Relaxed crystal structures

Ir5Ge7 (I4mm), relaxed in r2SCAN:
{"group": "I4mm", "cell": {"a": 8.027, "c": 6.138}, "sites": [["Ir", "2a", 0, 0, 0], ["Ir", "8d", 0.2504, 0, 0.343], ["Ge", "2a", 0, 0, 0.6102], ["Ge", "4b", 0, 0.5, 0.0976], ["Ge", "8c", 0.2145, 0.2145, 0.0071]]}

Ca2CuGe2 (C2/m), relaxed in r2SCAN:
{"group": "C2/m", "cell": {"a": 10.551, "b": 4.355, "c": 10.525, "beta": 118.75}, "sites": [["Ca", "4i", 0.0155, 0, 0.3321], ["Ca", "4i", 0.1891, 0, 0.1079], ["Cu", "4i", 0.2723, 0, 0.6468], ["Ge", "4i", 0.3587, 0, 0.4393], ["Ge", "4i", 0.4883, 0, 0.1162]]}

TmNi6Ge6 (Immm), relaxed in r2SCAN:
{"group": "Immm", "cell": {"a": 5.108, "b": 7.809, "c": 8.789}, "sites": [["Tm", "2a", 0, 0, 0], ["Ni", "4h", 0, 0.2456, 0.5], ["Ni", "8k", 0.25, 0.25, 0.25], ["Ge", "4g", 0, 0.3449, 0], ["Ge", "4i", 0, 0, 0.3352], ["Ge", "4j", 0.5, 0, 0.1669]]}
